Relaxed structures: Cmcm Fe3Al2Si4(010) on I4/mcm CuAl2(211)

3 cells of Fe3Al2Si4(010) on 3 of CuAl2(211), with [001] along [1-31]; the film is strained by +4.8% and −2.7% in the plane and −0.9% along its normal. The learned potential PET-MAD placed the film on the substrate, for up to three pairs of terminations. DFT then relaxed up to 6 Å on each side of the interface, with the rest of the substrate held and the rest of the film rigid, and the same atoms of each slab alone.

The interface (84 Al, 30 Cu, 36 Fe and 48 Si atoms), relaxed in r2SCAN+rVV10:
198
Lattice="-6.194 7.5546 0 -8.4042 -7.5546 0 0 0 38.4" pbc="T T F"
Cu -11.348 -0.414 7.688
Cu -6.482 -0.414 7.688
Cu -1.616 -0.414 7.688
Al -7.591 -4.537 8.06
Al -13.817 0.107 8.141
Al -8.95 0.107 8.141
Al -4.085 0.107 8.141
Al -8.919 3.017 8.06
Al -4.053 3.017 8.06
Al -10.301 -2.547 8.248
Al -5.435 -2.547 8.248
Al -6.763 5.007 8.248
Al -11.376 1.858 8.464
Al -6.51 1.858 8.464
Al -1.644 1.858 8.464
Cu -12.731 -2.136 8.691
Cu -7.865 -2.136 8.691
Cu -2.999 -2.136 8.691
Cu -9.076 -3.861 9.96
Cu -10.404 3.693 9.96
Cu -5.538 3.693 9.96
Al -11.557 -0.423 10.182
Al -6.691 -0.423 10.182
Al -1.825 -0.423 10.182
Al -7.86 -6.069 10.483
Al -9.188 1.485 10.483
Al -4.322 1.485 10.483
Al -11.529 -3.473 10.602
Al -6.663 -3.473 10.602
Al -7.991 4.081 10.602
Al -9.178 -1.516 10.855
Al -4.312 -1.516 10.855
Al -5.64 6.038 10.855
Cu -11.61 1.936 11.088
Cu -6.744 1.936 11.088
Cu -1.878 1.936 11.088
Cu -12.814 0.215 12.273
Cu -7.947 0.215 12.273
Cu -3.082 0.215 12.273
Al -9.062 -3.871 12.488
Al -10.389 3.684 12.488
Al -5.523 3.684 12.488
Al -11.575 -1.943 12.781
Al -6.709 -1.943 12.781
Al -8.037 5.612 12.781
Al -10.396 0.647 12.886
Al -5.53 0.647 12.886
Al -0.664 0.647 12.886
Al -6.726 -5.036 13.217
Al -3.18 2.635 13.189
Al -7.986 2.576 13.258
Cu -9.168 -1.494 13.438
Cu -4.292 -1.507 13.39
Cu -5.615 6.018 13.453
Cu -5.504 -3.311 14.468
Cu -10.364 -3.211 14.597
Al -3.013 0.374 14.699
Cu -6.772 4.312 14.717
Al -12.749 0.201 14.838
Al -8.009 0.325 14.827
Al -9.204 4.468 14.873
Al -7.898 -2.974 15.072
Al -5.607 2.2 15.132
Al -9.093 -5.428 15.186
Al -10.388 1.987 15.215
Al -5.634 -0.913 15.427
Al -4.368 4.816 15.363
Al -6.825 6.676 15.571
Al -10.456 -0.811 15.689
Cu -3.146 2.637 15.82
Cu -6.579 -5.011 15.866
Cu -7.994 2.6 16.029
Al -3.034 -1.258 16.688
Al -4.841 -3.351 16.766
Cu -4.433 0.845 16.751
Cu -7.819 -6.769 16.916
Al -7.91 -1.204 17.017
Al -10.392 -3.07 17.076
Cu -9.178 0.832 17.233
Al -2.03 1.187 17.572
Al -6.741 4.232 17.562
Al -7.841 -4.013 17.73
Al -12.762 -1.465 17.831
Al -11.586 1.255 17.85
Cu -5.25 -1.211 17.875
Al -6.685 1.328 17.853
Al -4.337 3.281 18.018
Cu -6.902 6.608 18.16
Cu -10.373 -0.908 18.434
Al -8.936 2.985 18.427
Al -8.275 -6.315 19.216
Al -5.483 -3.788 19.192
Al -2.848 -1.431 19.23
Al -4.369 0.733 19.182
Al -9.976 -4.288 19.26
Al -7.148 -1.751 19.329
Fe -11.506 -2.551 20.05
Fe -13.048 -0.548 20.118
Fe -8.653 0.037 20.134
Fe -5.874 2.538 20.053
Fe -7.514 4.442 20.104
Fe -7.74 -4.022 20.229
Fe -2.136 1 20.158
Fe -10.298 1.927 20.152
Fe -4.962 -1.517 20.351
Si -9.244 -2.235 20.504
Si -3.643 2.766 20.545
Si -6.414 0.295 20.551
Si -12.499 1.728 20.555
Si -9.737 4.211 20.632
Si -6.903 6.723 20.562
Si -5.283 4.773 20.812
Si -10.863 -0.295 20.909
Si -8.068 2.239 20.932
Si -9.158 -5.314 21.512
Si -3.545 -0.231 21.519
Si -6.357 -2.808 21.565
Si -10.798 -3.31 22.159
Si -7.99 -0.795 22.19
Si -13.742 0.256 22.188
Si -5.201 1.74 22.186
Si -10.952 2.753 22.233
Si -8.148 5.297 22.201
Fe -12.27 -1.539 22.493
Fe -9.473 0.981 22.528
Fe -6.661 3.521 22.494
Fe -7.027 -5.017 22.59
Fe -8.534 -3.079 22.573
Fe -4.221 -2.498 22.627
Fe -5.717 -0.536 22.602
Fe -1.414 0.025 22.57
Fe -2.919 1.957 22.564
Al -10.006 -1.329 23.607
Al -11.738 0.76 23.625
Al -7.203 1.196 23.618
Al -8.925 3.293 23.623
Al -4.396 3.721 23.605
Al -6.127 5.813 23.609
Si -9.171 -5.307 23.855
Si -6.372 -2.784 23.879
Si -3.572 -0.291 23.861
Si -12.27 -1.533 24.901
Si -9.468 0.985 24.901
Si -6.667 3.504 24.901
Al -6.889 -5.106 25.079
Al -8.655 -2.996 25.08
Al -4.088 -2.588 25.079
Al -5.853 -0.478 25.08
Al -1.287 -0.07 25.079
Al -3.052 2.04 25.08
Fe -9.172 -5.311 26.108
Fe -6.371 -2.792 26.108
Fe -10.135 -1.244 26.145
Fe -3.569 -0.274 26.108
Fe -11.603 0.699 26.144
Fe -7.333 1.274 26.145
Fe -8.802 3.217 26.144
Fe -4.532 3.793 26.145
Fe -6.001 5.735 26.144
Si -10.665 -3.506 26.507
Si -7.863 -0.988 26.507
Si -13.874 0.439 26.506
Si -5.062 1.531 26.507
Si -11.072 2.957 26.506
Si -8.271 5.475 26.506
Si -12.27 -1.532 27.267
Si -9.468 0.987 27.267
Si -6.667 3.505 27.267
Si -7.774 -4.048 27.373
Si -4.973 -1.53 27.373
Si -2.171 0.988 27.373
Si -9.38 -2.077 28.207
Si -6.579 0.441 28.207
Si -12.362 1.531 28.204
Si -3.778 2.959 28.207
Si -9.561 4.049 28.204
Si -6.759 6.568 28.204
Fe -8.461 -6.28 28.503
Fe -9.887 -4.341 28.506
Fe -5.66 -3.761 28.503
Fe -7.086 -1.823 28.506
Fe -2.859 -1.243 28.503
Fe -10.869 -0.271 28.53
Fe -4.285 0.695 28.506
Fe -8.067 2.247 28.53
Fe -5.266 4.765 28.53
Si -7.772 -4.053 29.684
Al -11.355 -2.639 29.702
Si -4.971 -1.535 29.684
Al -13.181 -0.43 29.694
Al -8.554 -0.121 29.702
Si -2.169 0.984 29.684
Al -10.38 2.088 29.694
Al -5.753 2.397 29.702
Al -7.579 4.606 29.694
Si -10.867 -0.275 30.815
Si -8.065 2.244 30.815
Si -5.264 4.762 30.815

The strained slab of Cmcm Fe3Al2Si4(010) alone (24 Al, 36 Fe and 48 Si atoms), relaxed in r2SCAN+rVV10:
108
Lattice="-6.194 7.5546 0 -8.4042 -7.5546 0 0 0 25.6" pbc="T T F"
Al -8.368 -6.346 6.983
Al -9.998 -4.276 6.983
Al -5.566 -3.829 6.983
Al -7.196 -1.758 6.983
Al -2.765 -1.31 6.983
Al -4.395 0.76 6.983
Fe -7.782 -4.053 7.953
Fe -11.503 -2.486 8.021
Fe -4.98 -1.534 7.953
Fe -13.056 -0.583 8.021
Fe -8.701 0.032 8.021
Fe -2.179 0.984 7.953
Fe -10.255 1.935 8.021
Fe -5.9 2.551 8.021
Fe -7.454 4.453 8.021
Si -9.253 -2.233 8.258
Si -6.451 0.285 8.258
Si -12.505 1.683 8.257
Si -3.65 2.803 8.258
Si -9.704 4.201 8.258
Si -6.903 6.719 8.257
Si -10.879 -0.275 8.661
Si -8.078 2.243 8.661
Si -5.276 4.761 8.661
Si -9.183 -5.311 9.274
Si -6.381 -2.793 9.274
Si -3.58 -0.275 9.274
Si -10.792 -3.329 9.978
Si -7.991 -0.81 9.979
Si -13.767 0.259 9.978
Si -5.189 1.708 9.978
Si -10.966 2.777 9.978
Si -8.165 5.295 9.979
Fe -7.034 -5.031 10.342
Fe -8.53 -3.075 10.342
Fe -4.232 -2.513 10.342
Fe -12.28 -1.535 10.316
Fe -5.729 -0.557 10.342
Fe -1.431 0.005 10.342
Fe -9.479 0.983 10.316
Fe -2.927 1.961 10.342
Fe -6.677 3.501 10.316
Al -10.014 -1.321 11.397
Al -11.744 0.768 11.396
Al -7.213 1.197 11.397
Al -8.942 3.286 11.396
Al -4.411 3.715 11.397
Al -6.141 5.804 11.396
Si -9.182 -5.315 11.623
Si -6.381 -2.796 11.623
Si -3.58 -0.278 11.623
Si -12.28 -1.537 12.674
Si -9.479 0.981 12.674
Si -6.678 3.499 12.674
Al -6.9 -5.111 12.852
Al -8.665 -3.001 12.853
Al -4.099 -2.592 12.852
Al -5.864 -0.483 12.853
Al -1.297 -0.074 12.852
Al -3.062 2.036 12.853
Fe -9.182 -5.315 13.881
Fe -6.381 -2.797 13.881
Fe -10.145 -1.248 13.918
Fe -3.58 -0.279 13.881
Fe -11.614 0.694 13.917
Fe -7.344 1.27 13.918
Fe -8.812 3.212 13.917
Fe -4.542 3.788 13.918
Fe -6.011 5.731 13.917
Si -10.675 -3.51 14.28
Si -7.874 -0.992 14.28
Si -13.884 0.434 14.279
Si -5.072 1.526 14.28
Si -11.083 2.953 14.279
Si -8.281 5.471 14.279
Si -12.28 -1.536 15.04
Si -9.479 0.982 15.04
Si -6.677 3.5 15.04
Si -7.784 -4.053 15.146
Si -4.983 -1.535 15.146
Si -2.182 0.983 15.146
Si -9.391 -2.082 15.98
Si -6.59 0.436 15.98
Si -12.373 1.526 15.977
Si -3.788 2.954 15.98
Si -9.571 4.045 15.977
Si -6.77 6.563 15.977
Fe -8.472 -6.284 16.276
Fe -9.898 -4.346 16.279
Fe -5.67 -3.766 16.276
Fe -7.096 -1.828 16.279
Fe -2.869 -1.248 16.276
Fe -10.879 -0.276 16.303
Fe -4.295 0.69 16.279
Fe -8.078 2.242 16.303
Fe -5.276 4.76 16.303
Si -7.782 -4.058 17.457
Al -11.366 -2.644 17.475
Si -4.981 -1.539 17.457
Al -13.192 -0.435 17.467
Al -8.565 -0.126 17.475
Si -2.18 0.979 17.457
Al -10.39 2.083 17.467
Al -5.763 2.392 17.475
Al -7.589 4.601 17.467
Si -10.877 -0.279 18.588
Si -8.076 2.239 18.588
Si -5.274 4.757 18.588

The interface (84 Al, 30 Cu, 36 Fe and 48 Si atoms), relaxed in r2SCAN+rVV10:
198
Lattice="-6.194 7.5546 0 -8.4042 -7.5546 0 0 0 35.84" pbc="T T F"
Cu -11.348 -0.414 6.707
Cu -6.482 -0.414 6.707
Cu -1.616 -0.414 6.707
Al -7.591 -4.537 7.079
Al -8.919 3.017 7.079
Al -4.053 3.017 7.079
Al -13.817 0.107 7.16
Al -8.95 0.107 7.16
Al -4.085 0.107 7.16
Al -10.301 -2.547 7.267
Al -5.435 -2.547 7.267
Al -6.763 5.007 7.267
Al -11.376 1.858 7.483
Al -6.51 1.858 7.483
Al -1.644 1.858 7.483
Cu -12.731 -2.136 7.709
Cu -7.865 -2.136 7.709
Cu -2.999 -2.136 7.709
Cu -9.076 -3.861 8.979
Cu -10.404 3.693 8.979
Cu -5.538 3.693 8.979
Al -11.557 -0.423 9.201
Al -6.691 -0.423 9.201
Al -1.825 -0.423 9.201
Al -7.86 -6.069 9.502
Al -9.188 1.485 9.502
Al -4.322 1.485 9.502
Al -11.529 -3.473 9.621
Al -6.663 -3.473 9.621
Al -7.991 4.081 9.621
Al -9.178 -1.516 9.874
Al -4.312 -1.516 9.874
Al -5.64 6.038 9.874
Cu -11.61 1.936 10.107
Cu -6.744 1.936 10.107
Cu -1.878 1.936 10.107
Cu -12.814 0.215 11.292
Cu -7.947 0.215 11.292
Cu -3.082 0.215 11.292
Al -9.062 -3.871 11.507
Al -10.389 3.684 11.507
Al -5.523 3.684 11.507
Al -11.575 -1.943 11.799
Al -6.709 -1.943 11.799
Al -8.037 5.612 11.799
Al -10.396 0.647 11.905
Al -5.53 0.647 11.905
Al -0.664 0.647 11.905
Al -6.71 -4.98 12.247
Al -8.05 2.54 12.202
Al -3.155 2.58 12.225
Cu -9.163 -1.507 12.422
Cu -4.288 -1.484 12.446
Cu -5.631 6.039 12.419
Cu -6.822 4.226 13.548
Cu -10.294 -3.261 13.581
Cu -5.472 -3.248 13.565
Al -12.834 0.307 13.846
Al -3.016 0.296 13.805
Al -7.96 0.159 13.873
Al -9.191 4.633 14.082
Al -4.371 4.599 14.065
Al -9.056 -5.413 14.2
Al -7.851 -2.82 14.219
Al -10.511 2.09 14.167
Al -5.566 2.13 14.203
Al -6.829 6.614 14.542
Al -10.546 -0.948 14.595
Al -5.485 -0.822 14.629
Cu -8.093 2.458 14.751
Cu -3.062 2.615 14.863
Cu -6.651 -4.899 14.977
Al -4.957 -3.154 15.928
Cu -7.958 -6.708 16.024
Al -10.072 -3.288 16.017
Cu -9.399 0.758 15.964
Cu -4.217 0.958 16.019
Al -12.905 -1.393 16.084
Al -2.774 -1.175 16.105
Al -7.003 4.192 16.074
Al -8.132 -1.217 16.316
Al -6.749 1.067 16.48
Al -11.811 1.043 16.673
Al -4.692 3.279 16.902
Al -1.73 1.569 16.984
Al -7.327 -3.606 17.078
Al -9.314 2.922 17.108
Cu -4.947 -0.968 17.177
Cu -6.686 6.334 17.165
Cu -10.747 -1.286 17.292
Si -9.854 0.567 18.373
Si -7.165 2.599 18.438
Al -7.756 -5.856 18.49
Si -4.665 5.412 18.453
Al -9.532 -3.526 18.578
Al -4.934 -3.124 18.576
Al -3.945 1.335 18.565
Al -6.781 -1.02 18.663
Al -2.235 -0.689 18.687
Fe -7.243 -3.453 19.596
Fe -12.326 0.144 19.62
Fe -1.625 1.621 19.622
Fe -9.564 2.658 19.639
Fe -5.265 3.262 19.622
Fe -10.955 -1.829 19.747
Fe -4.451 -0.89 19.725
Fe -6.798 5.167 19.687
Fe -8.097 0.726 19.848
Si -11.891 2.389 19.95
Si -3.038 3.419 20.017
Si -6.279 7.406 19.99
Si -8.686 -1.6 20.094
Si -5.855 0.925 20.101
Si -9.118 4.905 20.05
Si -10.272 0.399 20.77
Si -7.474 2.95 20.774
Si -4.675 5.43 20.817
Si -8.601 -4.696 20.942
Si -5.832 -2.188 20.964
Si -3.002 0.391 20.988
Si -10.213 -2.689 21.736
Si -13.132 0.911 21.661
Si -4.602 2.398 21.706
Si -10.368 3.428 21.706
Si -7.558 5.964 21.71
Si -7.38 -0.177 21.793
Fe -6.444 -4.369 22.045
Fe -7.932 -2.463 22.102
Fe -3.654 -1.842 22.088
Fe -11.68 -0.866 22.113
Fe -5.112 0.104 22.119
Fe -0.822 0.687 22.053
Fe -8.889 1.67 22.123
Fe -2.331 2.587 22.08
Fe -6.08 4.161 22.104
Al -9.425 -0.672 23.176
Al -11.163 1.45 23.161
Al -6.601 1.864 23.175
Al -8.367 3.97 23.169
Al -3.815 4.369 23.18
Al -5.551 6.503 23.159
Si -8.591 -4.638 23.345
Si -5.783 -2.113 23.356
Si -2.988 0.404 23.366
Si -11.687 -0.865 24.418
Si -8.885 1.653 24.418
Si -6.084 4.171 24.418
Al -6.307 -4.457 24.602
Al -8.067 -2.309 24.602
Al -3.505 -1.939 24.602
Al -5.265 0.21 24.602
Al -0.704 0.58 24.602
Al -2.464 2.728 24.602
Fe -8.587 -4.643 25.653
Fe -5.786 -2.124 25.653
Fe -9.541 -0.58 25.688
Fe -2.984 0.394 25.653
Fe -11.026 1.369 25.687
Fe -6.74 1.939 25.688
Fe -8.224 3.888 25.687
Fe -3.939 4.457 25.688
Fe -5.423 6.406 25.687
Si -10.067 -2.842 26.046
Si -7.265 -0.323 26.046
Si -13.301 1.11 26.044
Si -4.464 2.195 26.046
Si -10.5 3.628 26.044
Si -7.698 6.147 26.044
Si -11.683 -0.863 26.748
Si -8.882 1.655 26.748
Si -6.081 4.174 26.748
Si -7.188 -3.381 26.917
Si -4.387 -0.863 26.917
Si -1.586 1.655 26.917
Si -8.791 -1.406 27.773
Si -5.989 1.112 27.773
Si -11.777 2.195 27.772
Si -3.188 3.63 27.773
Si -8.976 4.713 27.772
Si -6.175 7.231 27.772
Fe -7.873 -5.625 28.054
Fe -9.305 -3.663 28.058
Fe -5.072 -3.107 28.054
Fe -6.503 -1.145 28.058
Fe -2.271 -0.589 28.054
Fe -10.28 0.397 28.076
Fe -3.702 1.373 28.058
Fe -7.479 2.915 28.076
Fe -4.677 5.433 28.076
Al -10.842 -1.906 29.07
Al -12.527 0.179 29.071
Al -8.041 0.612 29.07
Al -9.726 2.697 29.071
Al -5.239 3.131 29.07
Al -6.924 5.216 29.071
Si -7.188 -3.384 29.233
Si -4.386 -0.866 29.233
Si -1.585 1.652 29.233

The strained slab of Cmcm Fe3Al2Si4(010) alone (24 Al, 36 Fe and 48 Si atoms), relaxed in r2SCAN+rVV10:
108
Lattice="-6.194 7.5546 0 -8.4042 -7.5546 0 0 0 24" pbc="T T F"
Si -10.183 -0.008 6.617
Si -7.382 2.512 6.617
Si -4.58 5.029 6.617
Al -7.73 -5.704 6.762
Al -9.451 -3.655 6.791
Al -4.929 -3.185 6.763
Al -6.65 -1.137 6.791
Al -2.128 -0.667 6.762
Al -3.849 1.381 6.791
Fe -7.206 -3.4 7.759
Fe -11.011 -1.9 7.763
Fe -4.404 -0.882 7.759
Fe -12.39 0.127 7.79
Fe -8.21 0.619 7.763
Fe -1.603 1.636 7.759
Fe -9.589 2.645 7.79
Fe -5.408 3.137 7.763
Fe -6.787 5.163 7.79
Si -8.708 -1.637 8.075
Si -5.907 0.881 8.075
Si -11.89 2.383 8.062
Si -3.105 3.399 8.075
Si -9.088 4.901 8.062
Si -6.287 7.419 8.062
Si -10.322 0.46 8.92
Si -7.521 2.977 8.921
Si -4.72 5.496 8.92
Si -8.597 -4.664 9.099
Si -5.795 -2.146 9.099
Si -2.994 0.372 9.099
Si -10.229 -2.674 9.789
Si -7.428 -0.156 9.789
Si -13.156 0.918 9.789
Si -4.627 2.363 9.789
Si -10.355 3.436 9.79
Si -7.553 5.954 9.789
Fe -6.446 -4.353 10.169
Fe -7.948 -2.431 10.168
Fe -3.644 -1.835 10.169
Fe -11.684 -0.874 10.211
Fe -5.146 0.087 10.168
Fe -0.843 0.683 10.169
Fe -8.882 1.644 10.211
Fe -2.345 2.605 10.168
Fe -6.081 4.163 10.211
Al -9.419 -0.681 11.252
Al -11.169 1.458 11.268
Al -6.618 1.837 11.252
Al -8.367 3.976 11.268
Al -3.817 4.355 11.252
Al -5.566 6.495 11.268
Si -8.596 -4.646 11.46
Si -5.794 -2.128 11.46
Si -2.993 0.39 11.46
Si -11.694 -0.87 12.511
Si -8.893 1.648 12.511
Si -6.091 4.167 12.511
Al -6.314 -4.461 12.695
Al -8.074 -2.313 12.696
Al -3.513 -1.943 12.695
Al -5.273 0.205 12.696
Al -0.712 0.575 12.695
Al -2.471 2.723 12.696
Fe -8.595 -4.647 13.746
Fe -5.793 -2.129 13.746
Fe -2.992 0.39 13.746
Fe -9.549 -0.584 13.781
Fe -11.033 1.365 13.78
Fe -6.748 1.934 13.781
Fe -8.232 3.883 13.78
Fe -3.946 4.452 13.781
Fe -5.431 6.402 13.78
Si -10.075 -2.846 14.139
Si -7.273 -0.328 14.139
Si -13.309 1.106 14.138
Si -4.472 2.19 14.139
Si -10.507 3.624 14.138
Si -7.706 6.142 14.138
Si -11.691 -0.867 14.841
Si -8.89 1.651 14.841
Si -6.088 4.169 14.841
Si -7.196 -3.386 15.011
Si -4.395 -0.868 15.011
Si -1.593 1.651 15.011
Si -8.799 -1.41 15.867
Si -5.997 1.108 15.867
Si -11.785 2.191 15.866
Si -3.196 3.626 15.867
Si -8.984 4.709 15.866
Si -6.182 7.227 15.866
Fe -7.881 -5.63 16.147
Fe -5.08 -3.112 16.147
Fe -2.278 -0.593 16.147
Fe -9.312 -3.667 16.151
Fe -6.511 -1.149 16.151
Fe -10.288 0.393 16.17
Fe -3.71 1.369 16.151
Fe -7.486 2.911 16.17
Fe -4.685 5.429 16.17
Al -10.85 -1.91 17.163
Al -12.535 0.175 17.164
Al -8.048 0.608 17.163
Al -9.733 2.693 17.164
Al -5.247 3.126 17.163
Al -6.932 5.211 17.164
Si -7.195 -3.388 17.327
Si -4.394 -0.87 17.327
Si -1.593 1.648 17.327

The interface (84 Al, 30 Cu, 36 Fe and 48 Si atoms), relaxed in r2SCAN+rVV10:
198
Lattice="-6.194 7.5546 0 -8.4042 -7.5546 0 0 0 35.84" pbc="T T F"
Cu -11.348 -0.414 6.631
Cu -6.482 -0.414 6.631
Cu -1.616 -0.414 6.631
Al -7.591 -4.537 7.003
Al -8.919 3.017 7.003
Al -4.053 3.017 7.003
Al -13.817 0.107 7.084
Al -8.95 0.107 7.084
Al -4.085 0.107 7.084
Al -10.301 -2.547 7.191
Al -5.435 -2.547 7.191
Al -6.763 5.007 7.191
Al -11.376 1.858 7.407
Al -6.51 1.858 7.407
Al -1.644 1.858 7.407
Cu -12.731 -2.136 7.634
Cu -7.865 -2.136 7.634
Cu -2.999 -2.136 7.634
Cu -9.076 -3.861 8.903
Cu -10.404 3.693 8.903
Cu -5.538 3.693 8.903
Al -11.557 -0.423 9.126
Al -6.691 -0.423 9.126
Al -1.825 -0.423 9.126
Al -7.86 -6.069 9.426
Al -9.188 1.485 9.426
Al -4.322 1.485 9.426
Al -11.529 -3.473 9.545
Al -6.663 -3.473 9.545
Al -7.991 4.081 9.545
Al -9.178 -1.516 9.799
Al -4.312 -1.516 9.799
Al -5.64 6.038 9.799
Cu -11.61 1.936 10.031
Cu -6.744 1.936 10.031
Cu -1.878 1.936 10.031
Cu -12.814 0.215 11.216
Cu -7.947 0.215 11.216
Cu -3.082 0.215 11.216
Al -9.062 -3.871 11.431
Al -10.389 3.684 11.431
Al -5.523 3.684 11.431
Al -11.575 -1.943 11.724
Al -6.709 -1.943 11.724
Al -8.037 5.612 11.724
Al -10.396 0.647 11.829
Al -5.53 0.647 11.829
Al -0.664 0.647 11.829
Al -6.715 -4.978 12.099
Al -8.04 2.57 12.139
Al -3.157 2.575 12.209
Cu -5.601 6.024 12.317
Cu -9.164 -1.526 12.399
Cu -4.318 -1.493 12.363
Cu -6.792 4.284 13.507
Cu -10.341 -3.292 13.603
Cu -5.47 -3.238 13.57
Al -12.764 0.181 13.692
Al -7.903 0.248 13.705
Al -3.134 0.306 13.793
Al -10.375 2.165 14.003
Al -9.225 4.808 14.05
Al -7.918 -2.913 14.142
Al -5.521 2.089 14.098
Al -4.353 4.714 14.063
Al -9.166 -5.588 14.301
Al -6.877 6.645 14.298
Cu -6.7 -5.07 14.537
Al -10.328 -0.908 14.632
Al -5.537 -0.87 14.59
Cu -7.882 2.512 14.673
Cu -3.194 2.57 14.913
Cu -9.253 1.014 16.013
Al -6.366 4.317 15.978
Al -10.216 -3.327 16.087
Al -5.825 -3.32 16.137
Al -7.777 -0.974 16.11
Al -11.755 1.077 16.149
Al -3.286 -1.129 16.212
Cu -4.548 1.031 16.211
Al -12.555 -1.515 16.365
Al -9.014 3.656 16.371
Cu -8.054 -5.232 16.545
Cu -0.904 -0.219 16.564
Al -6.905 1.588 17.122
Cu -10.056 -1.126 17.285
Cu -5.575 -1.02 17.322
Al -2.186 1.772 17.254
Al -4.337 3.432 17.459
Al -8.147 -3.052 17.692
Si -13.574 0.357 17.735
Si -10.702 2.698 17.748
Si -7.856 5.36 17.757
Si -4.662 1.008 18.603
Si -10.521 -3.268 18.737
Si -7.708 -0.614 18.677
Al -4.067 -2.384 18.831
Al -6.845 -4.95 18.923
Al -11.22 0.423 18.908
Al -5.512 5.505 18.862
Al -1.175 0.054 19.04
Al -8.432 3.031 18.966
Fe -9.716 -1.215 19.946
Fe -6.944 1.304 19.868
Fe -2.693 1.765 19.869
Fe -5.498 -0.705 19.983
Fe -13.482 0.282 20.01
Fe -10.727 2.81 19.977
Fe -4.093 3.816 19.976
Fe -7.891 5.327 19.991
Fe -8.32 -3.24 20.059
Si -9.215 1.024 20.346
Si -6.382 3.56 20.325
Si -8.808 -5.482 20.381
Si -6.025 -2.974 20.364
Si -11.999 -1.508 20.392
Si -3.226 -0.477 20.359
Si -4.835 1.592 20.961
Si -10.406 -3.531 21.125
Si -7.602 -1.026 21.062
Si -12.104 1.544 21.297
Si -9.319 4.079 21.283
Si -6.472 6.549 21.299
Si -4.739 -1.516 22.026
Si -10.473 -0.438 22.024
Si -1.944 0.994 21.995
Si -7.683 2.089 21.985
Si -4.876 4.588 22.033
Si -7.527 -4.047 22.063
Fe -6.213 0.306 22.344
Fe -8.066 -6.33 22.401
Fe -5.251 -3.791 22.399
Fe -9.019 -2.228 22.407
Fe -2.46 -1.28 22.384
Fe -12.753 -0.679 22.404
Fe -9.96 1.845 22.379
Fe -3.42 2.76 22.374
Fe -7.156 4.356 22.378
Al -9.548 -4.583 23.471
Al -11.283 -2.425 23.469
Al -6.736 -2.044 23.473
Al -8.475 0.102 23.451
Al -3.935 0.473 23.452
Al -5.695 2.6 23.456
Si -12.109 1.539 23.672
Si -9.307 4.057 23.672
Si -6.506 6.575 23.672
Si -9.014 -2.239 24.698
Si -6.212 0.279 24.698
Si -3.411 2.797 24.698
Al -8.178 -6.228 24.922
Al -5.377 -3.71 24.922
Al -2.575 -1.191 24.922
Al -12.648 -0.767 24.921
Al -9.846 1.751 24.921
Al -7.045 4.269 24.921
Fe -9.67 -4.474 25.958
Fe -11.153 -2.521 25.957
Fe -6.869 -1.956 25.958
Fe -8.351 -0.003 25.957
Fe -4.067 0.563 25.958
Fe -12.112 1.537 25.95
Fe -5.55 2.515 25.957
Fe -9.31 4.056 25.95
Fe -6.509 6.574 25.95
Si -7.396 -4.228 26.319
Si -4.595 -1.71 26.319
Si -10.624 -0.25 26.315
Si -1.794 0.808 26.319
Si -7.823 2.268 26.315
Si -5.022 4.786 26.315
Si -9.008 -2.238 27.015
Si -6.207 0.28 27.015
Si -3.405 2.799 27.015
Si -13.511 0.279 27.564
Si -10.71 2.797 27.564
Si -7.909 5.316 27.564
Si -8.938 -5.322 28.041
Si -6.137 -2.804 28.041
Si -11.884 -1.671 28.036
Si -3.335 -0.286 28.041
Si -9.083 0.847 28.036
Si -6.281 3.365 28.036
Fe -6.704 -5.043 28.301
Fe -10.408 -3.495 28.328
Fe -3.902 -2.524 28.301
Fe -7.606 -0.977 28.328
Fe -1.101 -0.006 28.301
Fe -11.319 0.562 28.296
Fe -4.805 1.542 28.328
Fe -8.517 3.08 28.296
Fe -5.716 5.599 28.296
Al -8.193 -3.286 29.321
Al -9.829 -1.185 29.318
Al -5.391 -0.768 29.321
Al -7.028 1.334 29.318
Al -2.59 1.75 29.321
Al -4.227 3.852 29.318
